Relaxed crystal structures

TaSn2 (Fddd), relaxed in PBE:
{"group": "Fddd", "origin": 2, "cell": {"a": 5.706, "b": 9.862, "c": 19.395}, "sites": [["Ta", "16g", 0.125, 0.125, 0.2523], ["Sn", "16f", 0.125, 0.2934, 0.125], ["Sn", "16g", 0.125, 0.125, 0.544]]}

TaV2 (P63/mmc), relaxed in PBE:
{"group": "P6_3/mmc", "cell": {"a": 5.084, "c": 8.102}, "sites": [["Ta", "4f", "1/3", "2/3", 0.062], ["V", "2a", 0, 0, 0], ["V", "6h", 0.8302, 0.6604, 0.25]]}

TiTa2V6 (I41/amd), relaxed in PBE:
{"group": "I4_1/amd", "origin": 2, "cell": {"a": 5.035, "c": 21.34}, "sites": [["Ti", "4b", 0, 0.25, 0.375], ["Ta", "8e", 0, 0.25, 0.0416], ["V", "8d", 0, 0, 0.5], ["V", "16h", 0, 0.0018, 0.166]]}

HfTa2V6 (Imma), relaxed in PBE:
{"group": "Imma", "cell": {"a": 5.076, "b": 5.057, "c": 21.753}, "sites": [["Hf", "4e", 0, 0.25, 0.0437], ["Ta", "4e", 0, 0.25, 0.372], ["Ta", "4e", 0, 0.25, 0.7095], ["V", "4b", 0, 0, 0.5], ["V", "8h", 0, -0.0028, 0.169], ["V", "4c", 0.25, 0.25, 0.25], ["V", "8i", 0.2438, 0.25, 0.5868]]}

Ta5In3 (P4/mmm), relaxed in PBE:
{"group": "P4/mmm", "cell": {"a": 3.342, "c": 15.416}, "sites": [["Ta", "1a", 0, 0, 0], ["Ta", "2h", 0.5, 0.5, 0.1077], ["Ta", "2g", 0, 0, 0.205], ["In", "2h", 0.5, 0.5, 0.329], ["In", "1b", 0, 0, 0.5]]}

Ta5In (P4/mmm), relaxed in PBE:
{"group": "P4/mmm", "cell": {"a": 3.427, "c": 9.606}, "sites": [["Ta", "1a", 0, 0, 0], ["Ta", "2h", 0.5, 0.5, 0.1691], ["Ta", "2g", 0, 0, 0.3211], ["In", "1d", 0.5, 0.5, 0.5]]}

TiTaNb2 (Fm-3m), relaxed in PBE:
{"group": "Fm-3m", "cell": {"a": 6.591}, "sites": [["Ta", "4a", 0, 0, 0], ["Ti", "4b", 0.5, 0.5, 0.5], ["Nb", "8c", 0.25, 0.25, 0.25]]}

HfTa2V6 (Imma), relaxed in PBE:
{"group": "Imma", "cell": {"a": 15.374, "b": 5.048, "c": 7.194}, "sites": [["Hf", "4e", 0, 0.25, 0.1285], ["Ta", "8i", 0.3313, 0.25, 0.1239], ["V", "4b", 0, 0, 0.5], ["V", "8f", 0.1702, 0, 0], ["V", "4d", 0.25, 0.25, 0.75], ["V", "8i", 0.0864, 0.25, 0.7427]]}
